Relaxed surfaces of TiRhZn (P-3m1)

Miller indices refer to the conventional cell with roughly a = 4.4 Å, c = 5.3 Å. A slab's termination, or an adsorbate's site, needn't be the most stable one. Unless it was free, the lattice is the bulk crystal's, which may come from another functional.

A (11-20) slab (8 Rh, 8 Ti and 8 Zn atoms), relaxed in r2SCAN:
24
Lattice="5.2531 0 0 0 7.5528 0 0 0 21.2409" pbc="T T F"
Zn 0 0 7.23
Zn 2.627 0 7.347
Ti 4.153 2.584 7.356
Ti 1.1 4.969 7.356
Rh 1.453 2.431 7.526
Rh 3.801 5.122 7.526
Ti 0.979 1.237 9.534
Rh 3.686 1.297 9.534
Zn 0 3.776 9.498
Zn 2.627 3.776 9.526
Rh 1.567 6.256 9.534
Ti 4.274 6.316 9.534
Zn 0 0 11.743
Zn 2.627 0 11.715
Rh 1.567 2.479 11.707
Ti 4.274 2.539 11.706
Ti 0.979 5.013 11.706
Rh 3.686 5.073 11.707
Rh 3.801 1.346 13.714
Rh 1.453 6.207 13.714
Ti 1.1 1.193 13.885
Zn 2.627 3.776 13.894
Ti 4.153 6.36 13.885
Zn 0 3.776 14.011

A (11-20) slab with CO added as an adsorbate (1 C, 1 O, 8 Rh, 8 Ti and 8 Zn atoms), relaxed in r2SCAN with the first 12 atoms held:
26
Lattice="5.2531 0 0 0 7.5528 0 0 0 21.2409" pbc="T T F"
Zn 0 0 5.98
Zn 2.627 0 6.097
Ti 4.153 2.584 6.106
Ti 1.1 4.969 6.106
Rh 1.453 2.431 6.276
Rh 3.801 5.122 6.276
Zn 0 3.776 8.248
Ti 0.979 1.237 8.284
Rh 3.686 1.297 8.284
Zn 2.627 3.776 8.276
Rh 1.567 6.256 8.284
Ti 4.274 6.316 8.284
Rh 1.579 2.487 10.385
Zn 5.235 0.011 10.53
Ti 4.268 2.545 10.454
Ti 0.98 5.029 10.487
Rh 3.691 5.082 10.454
Zn 2.618 7.539 10.487
Rh 3.855 1.454 12.526
Zn 2.586 3.746 12.552
Rh 1.354 6.066 12.634
Ti 1.111 1.287 12.652
Zn 5.212 3.776 12.736
Ti 4.214 6.368 12.737
C 2.466 0.082 13.567
O 3.144 6.855 14.331

A (11-20) slab with CO added as an adsorbate (1 C, 1 O, 8 Rh, 8 Ti and 8 Zn atoms), relaxed in r2SCAN with the first 12 atoms held:
26
Lattice="5.2531 0 0 0 7.5528 0 0 0 21.2409" pbc="T T F"
Zn 0 0 5.98
Zn 2.627 0 6.097
Ti 4.153 2.584 6.106
Ti 1.1 4.969 6.106
Rh 1.453 2.431 6.276
Rh 3.801 5.122 6.276
Zn 0 3.776 8.248
Ti 0.979 1.237 8.284
Rh 3.686 1.297 8.284
Zn 2.627 3.776 8.276
Rh 1.567 6.256 8.284
Ti 4.274 6.316 8.284
Rh 1.536 2.466 10.409
Ti 0.994 5.005 10.441
Rh 3.692 5.097 10.411
Zn 2.668 0.007 10.499
Ti 4.236 2.534 10.457
Zn 0.063 0.023 10.569
Rh 1.413 6.059 12.518
Rh 4.069 1.437 12.577
Zn 2.725 3.752 12.577
Zn 0.095 3.744 12.735
Ti 3.979 6.262 12.676
Ti 1.602 1.209 12.771
C 0.048 7.426 13.647
O 0.9 0.433 14.433

A (11-20) slab with CO added as an adsorbate (1 C, 1 O, 8 Rh, 8 Ti and 8 Zn atoms), relaxed in r2SCAN with the first 12 atoms held:
26
Lattice="5.2531 0 0 0 7.5528 0 0 0 21.2409" pbc="T T F"
Zn 0 0 5.98
Zn 2.627 0 6.097
Ti 4.153 2.584 6.106
Ti 1.1 4.969 6.106
Rh 1.453 2.431 6.276
Rh 3.801 5.122 6.276
Zn 0 3.776 8.248
Ti 0.979 1.237 8.284
Rh 3.686 1.297 8.284
Zn 2.627 3.776 8.276
Rh 1.567 6.256 8.284
Ti 4.274 6.316 8.284
Rh 1.545 2.48 10.444
Ti 4.259 2.547 10.444
Zn 2.616 0.006 10.48
Ti 0.981 5.001 10.456
Rh 3.69 5.121 10.51
Zn 0.005 7.544 10.503
Rh 3.81 1.397 12.448
Ti 1.088 1.255 12.642
Zn 2.595 3.773 12.591
Ti 4.157 6.403 12.65
Zn 5.226 3.812 12.709
Rh 1.52 6.283 12.704
C 1.754 6.597 14.546
O 1.813 6.693 15.696
